Relaxed structures: Fd-3m Ge(110) on P63/mmc AgCoO2(10-10)

3 cells of Ge(110) on 2 of AgCoO2(10-10), with [001] along [1-210]; the film is strained by +2.0% and +0.9% in the plane and −0.6% along its normal. The learned potential PET-MAD placed the film on the substrate, for up to three pairs of terminations. DFT then relaxed up to 6 Å on each side of the interface, with the rest of the substrate held and the rest of the film rigid, and the same atoms of each slab alone.

The interface (Ag36Co36Ge66H6O72), relaxed in r2SCAN+rVV10:
216
Lattice="5.7059 0 0 0 12.2422 0 0 0 57.6" pbc="T T F"
O 1.424 0.986 6.848
O 4.277 0.986 6.848
Ag 1.428 3.066 6.763
Ag 4.281 3.066 6.763
O 1.43 5.143 6.849
O 4.283 5.143 6.849
Co 2.851 0.126 7.64
Co 5.704 0.126 7.64
Co 0.004 6.002 7.641
Co 2.857 6.002 7.641
O 1.431 7.076 8.389
O 4.284 7.076 8.389
Ag 1.428 9.185 8.354
Ag 4.281 9.185 8.354
O 1.425 11.293 8.387
O 4.277 11.293 8.387
Ag 0.001 3.063 9.23
Ag 2.854 3.063 9.23
O 2.852 0.925 9.293
O 5.705 0.925 9.293
O 0.003 5.202 9.289
O 2.856 5.202 9.289
Co 1.428 6.153 10.08
Co 4.281 6.153 10.08
Co 1.425 12.213 10.08
Co 4.278 12.213 10.08
O 0.003 7.086 10.902
O 2.856 7.086 10.902
Ag 0.002 9.183 10.864
Ag 2.854 9.183 10.864
O 0.001 11.277 10.9
O 2.853 11.277 10.9
O 1.427 0.945 11.713
O 4.28 0.945 11.713
Ag 1.427 3.061 11.702
Ag 4.28 3.061 11.702
O 1.428 5.177 11.712
O 4.281 5.177 11.712
Co 0 0 12.538
Co 2.853 0 12.538
Co 0 6.121 12.538
Co 2.853 6.121 12.538
O 1.427 7.08 13.362
O 4.279 7.08 13.362
Ag 1.427 9.182 13.362
Ag 4.279 9.182 13.362
O 1.427 11.283 13.362
O 4.279 11.283 13.362
O 0 0.959 14.186
O 2.853 0.959 14.186
Ag 0 3.061 14.186
Ag 2.853 3.061 14.186
O 0 5.162 14.186
O 2.853 5.162 14.186
Co 1.427 0 15.009
Co 4.279 0 15.009
Co 1.427 6.121 15.009
Co 4.279 6.121 15.009
O 0 7.08 15.833
O 2.853 7.08 15.833
Ag 0 9.182 15.833
Ag 2.853 9.182 15.833
O 0 11.283 15.833
O 2.853 11.283 15.833
O 1.427 0.959 16.656
O 4.279 0.959 16.656
Ag 1.427 3.061 16.656
Ag 4.279 3.061 16.656
O 1.427 5.162 16.656
O 4.279 5.162 16.656
Co 0 0 17.48
Co 2.853 0 17.48
Co 0 6.121 17.48
Co 2.853 6.121 17.48
O 1.427 7.08 18.303
O 4.279 7.08 18.303
Ag 1.427 9.182 18.303
Ag 4.279 9.182 18.303
O 1.427 11.283 18.303
O 4.279 11.283 18.303
O 0 0.959 19.127
O 2.853 0.959 19.127
Ag 0 3.061 19.127
Ag 2.853 3.061 19.127
O 0 5.162 19.127
O 2.853 5.162 19.127
Co 1.427 0 19.951
Co 4.279 0 19.951
Co 1.427 6.121 19.951
Co 4.279 6.121 19.951
O 0 7.08 20.774
O 2.853 7.08 20.774
Ag 0 9.182 20.774
Ag 2.853 9.182 20.774
O 0 11.283 20.774
O 2.853 11.283 20.774
O 1.427 0.959 21.598
O 4.279 0.959 21.598
Ag 1.427 3.061 21.598
Ag 4.279 3.061 21.598
O 1.427 5.162 21.598
O 4.279 5.162 21.598
Co 0 0 22.421
Co 2.853 0 22.421
Co 0 6.121 22.421
Co 2.853 6.121 22.421
O 1.43 7.075 23.238
O 4.275 7.075 23.236
Ag 1.429 9.181 23.208
Ag 4.283 9.181 23.195
O 1.43 11.287 23.238
O 4.275 11.288 23.236
O 2.852 0.961 24.069
O 5.702 0.952 24.068
Ag 0.003 3.06 24.143
Ag 2.856 3.061 24.122
O 2.852 5.161 24.069
O 5.702 5.17 24.068
Co 1.414 0.004 24.892
Co 4.283 0.002 24.882
Co 1.414 6.116 24.893
Co 4.283 6.119 24.883
Ag 2.891 9.181 25.616
Ag 5.694 9.181 25.614
O 0.001 7.09 25.687
O 2.841 7.056 25.694
O 0.001 11.272 25.687
O 2.841 11.307 25.694
O 4.278 0.948 26.533
O 1.407 0.952 26.542
O 1.407 5.168 26.543
O 4.277 5.172 26.533
Ag 1.465 3.06 26.687
Ag 4.28 3.06 26.706
Co 2.877 6.152 27.301
Co 2.877 12.21 27.301
Co 5.662 0.024 27.41
Co 5.661 6.096 27.41
Ag 1.481 9.181 27.92
O 1.475 7.078 28.147
O 4.227 7.082 28.13
Ag 4.27 9.181 28.118
O 1.475 11.284 28.147
O 4.227 11.28 28.129
Ge 1.708 3.059 29.429
Ge 5.678 1.244 29.526
Ge 5.678 4.875 29.525
Ge 1.165 6.953 30.019
Ge 1.166 11.408 30.018
Ge 0.097 9.181 30.234
Ge 4.282 1.128 31.586
Ge 2.75 3.059 31.648
Ge 4.283 4.989 31.587
Ge 2.913 7.056 31.726
Ge 2.912 11.303 31.726
Ge 4.112 9.18 31.884
Ge 5.66 1.048 33.644
Ge 5.661 5.07 33.644
Ge 1.39 3.059 33.676
Ge 1.391 7.087 33.67
Ge 0.045 9.18 33.732
Ge 1.391 11.272 33.67
Ge 4.239 1.018 35.663
Ge 2.832 3.058 35.663
Ge 4.239 5.099 35.663
Ge 2.832 7.139 35.663
Ge 4.239 9.18 35.663
Ge 2.832 11.22 35.663
Ge 5.685 1.018 37.652
Ge 1.386 3.059 37.652
Ge 5.685 5.099 37.652
Ge 1.386 7.14 37.652
Ge 5.685 9.179 37.652
Ge 1.386 11.22 37.652
Ge 4.239 1.018 39.64
Ge 2.832 3.058 39.64
Ge 4.239 5.099 39.64
Ge 2.832 7.139 39.64
Ge 4.239 9.18 39.64
Ge 2.832 11.22 39.64
Ge 5.685 1.018 41.629
Ge 1.386 3.059 41.629
Ge 5.685 5.099 41.629
Ge 1.386 7.14 41.629
Ge 5.685 9.179 41.629
Ge 1.386 11.22 41.629
Ge 4.239 1.018 43.617
Ge 2.832 3.058 43.617
Ge 4.239 5.099 43.617
Ge 2.832 7.139 43.617
Ge 4.239 9.18 43.617
Ge 2.832 11.22 43.617
Ge 5.686 1.022 45.604
Ge 1.388 3.062 45.605
Ge 5.686 5.103 45.604
Ge 1.388 7.142 45.605
Ge 5.686 9.183 45.604
Ge 1.388 11.223 45.605
Ge 4.239 1.024 47.592
Ge 2.837 3.064 47.591
Ge 4.239 5.104 47.592
Ge 2.837 7.145 47.591
Ge 4.239 9.185 47.592
Ge 2.837 11.225 47.591
Ge 0.008 1.029 49.538
Ge 1.365 3.07 49.539
Ge 0.008 5.109 49.538
Ge 1.365 7.15 49.539
Ge 0.008 9.19 49.538
Ge 1.365 11.231 49.539
H 4.835 1.027 50.805
H 2.247 3.065 50.803
H 4.835 5.108 50.805
H 2.247 7.146 50.803
H 4.835 9.188 50.805
H 2.247 11.227 50.803

The strained slab of Fd-3m Ge(110) alone (Ge66H6), relaxed in r2SCAN+rVV10:
72
Lattice="5.7059 0 0 0 12.2422 0 0 0 34.56" pbc="T T F"
Ge 5.459 1.02 6.607
Ge 5.46 5.101 6.607
Ge 5.459 9.182 6.607
Ge 0.953 3.061 7.36
Ge 0.953 7.142 7.36
Ge 0.953 11.223 7.36
Ge 4.257 1.018 8.826
Ge 4.257 5.098 8.826
Ge 4.257 9.179 8.826
Ge 2.85 3.058 8.862
Ge 2.85 7.139 8.862
Ge 2.85 11.22 8.862
Ge 5.656 1.016 10.851
Ge 1.364 3.056 10.864
Ge 5.656 5.096 10.851
Ge 1.364 7.137 10.864
Ge 5.656 9.177 10.851
Ge 1.364 11.218 10.864
Ge 4.226 1.013 12.856
Ge 2.819 3.053 12.856
Ge 4.226 5.093 12.856
Ge 2.819 7.133 12.856
Ge 4.226 9.174 12.856
Ge 2.819 11.214 12.856
Ge 5.672 1.012 14.844
Ge 1.373 3.053 14.845
Ge 5.672 5.093 14.844
Ge 1.373 7.134 14.845
Ge 5.672 9.174 14.844
Ge 1.373 11.215 14.845
Ge 4.226 1.013 16.833
Ge 2.819 3.053 16.833
Ge 4.226 5.093 16.833
Ge 2.819 7.133 16.833
Ge 4.226 9.174 16.833
Ge 2.819 11.214 16.833
Ge 5.672 1.012 18.822
Ge 1.373 3.053 18.822
Ge 5.672 5.093 18.822
Ge 1.373 7.134 18.822
Ge 5.672 9.174 18.822
Ge 1.373 11.215 18.822
Ge 4.226 1.013 20.81
Ge 2.819 3.053 20.81
Ge 4.226 5.093 20.81
Ge 2.819 7.133 20.81
Ge 4.226 9.174 20.81
Ge 2.819 11.214 20.81
Ge 5.672 1.016 22.797
Ge 1.375 3.056 22.798
Ge 5.672 5.097 22.797
Ge 1.375 7.137 22.798
Ge 5.672 9.178 22.797
Ge 1.375 11.218 22.798
Ge 4.226 1.018 24.785
Ge 2.824 3.058 24.784
Ge 4.226 5.099 24.785
Ge 2.824 7.139 24.784
Ge 4.226 9.179 24.785
Ge 2.824 11.22 24.784
Ge 5.7 1.023 26.731
Ge 1.352 3.064 26.732
Ge 5.7 5.104 26.731
Ge 1.352 7.145 26.732
Ge 5.7 9.184 26.731
Ge 1.352 11.225 26.732
H 4.822 1.021 27.997
H 2.234 3.06 27.996
H 4.822 5.102 27.997
H 2.234 7.14 27.996
H 4.822 9.183 27.997
H 2.234 11.221 27.996
